Relaxed crystal structures

ErIrSn (P-62m), relaxed in r2SCAN:
{"group": "P-62m", "cell": {"a": 7.472, "c": 3.834}, "sites": [["Er", "3f", 0.4039, 0, 0], ["Ir", "1a", 0, 0, 0], ["Ir", "2d", "1/3", "2/3", 0.5], ["Sn", "3g", 0.7372, 0, 0.5]]}

ZrRuSn (P-62m), relaxed in r2SCAN:
{"group": "P-62m", "cell": {"a": 7.636, "c": 3.343}, "sites": [["Zr", "3f", 0.3892, 0, 0], ["Ru", "1a", 0, 0, 0], ["Ru", "2d", "1/3", "2/3", 0.5], ["Sn", "3g", 0.7196, 0, 0.5]]}

ZrRuSb (P-62m), no spin, relaxed in r2SCAN:
{"group": "P-62m", "cell": {"a": 7.298, "c": 3.723}, "sites": [["Zr", "3f", 0.3928, 0, 0], ["Ru", "1a", 0, 0, 0], ["Ru", "2d", "1/3", "2/3", 0.5], ["Sb", "3g", 0.7293, 0, 0.5]]}

Hf6RuSn2 (P-62m), relaxed in r2SCAN:
{"group": "P-62m", "cell": {"a": 8.037, "c": 3.375}, "sites": [["Hf", "3f", 0.6089, 0, 0], ["Ru", "1a", 0, 0, 0], ["Sn", "2d", "1/3", "2/3", 0.5], ["Hf", "3g", 0.2521, 0, 0.5]]}

PaOsSn (P-62m), relaxed in r2SCAN:
{"group": "P-62m", "cell": {"a": 7.4, "c": 4.013}, "sites": [["Pa", "3f", 0.4109, 0, 0], ["Os", "1a", 0, 0, 0], ["Os", "2d", "1/3", "2/3", 0.5], ["Sn", "3g", 0.7468, 0, 0.5]]}

Hf6Sn2B (P-62m), relaxed in r2SCAN:
{"group": "P-62m", "cell": {"a": 7.546, "c": 3.622}, "sites": [["Hf", "3f", 0.6104, 0, 0], ["B", "1a", 0, 0, 0], ["Sn", "2d", "1/3", "2/3", 0.5], ["Hf", "3g", 0.2304, 0, 0.5]]}

Hf3Nb3Sn2B (P-62m), relaxed in r2SCAN:
{"group": "P-62m", "cell": {"a": 7.407, "c": 3.575}, "sites": [["Hf", "3f", 0.6413, 0, 0], ["B", "1a", 0, 0, 0], ["Sn", "2d", "1/3", "2/3", 0.5], ["Nb", "3g", 0.2298, 0, 0.5]]}

Ta6Sn2B (P-62m), relaxed in r2SCAN:
{"group": "P-62m", "cell": {"a": 7.391, "c": 3.336}, "sites": [["Ta", "3f", 0.6516, 0, 0], ["B", "1a", 0, 0, 0], ["Sn", "2d", "1/3", "2/3", 0.5], ["Ta", "3g", 0.2348, 0, 0.5]]}

Ti6Sn2B (P-62m), relaxed in r2SCAN:
{"group": "P-62m", "cell": {"a": 7.132, "c": 3.435}, "sites": [["Ti", "3f", 0.6309, 0, 0], ["B", "1a", 0, 0, 0], ["Sn", "2d", "1/3", "2/3", 0.5], ["Ti", "3g", 0.2229, 0, 0.5]]}

Ti3Mo3Sn2B (P-62m), relaxed in r2SCAN:
{"group": "P-62m", "cell": {"a": 7.246, "c": 3.223}, "sites": [["Ti", "3f", 0.6613, 0, 0], ["B", "1a", 0, 0, 0], ["Sn", "2d", "1/3", "2/3", 0.5], ["Mo", "3g", 0.2317, 0, 0.5]]}
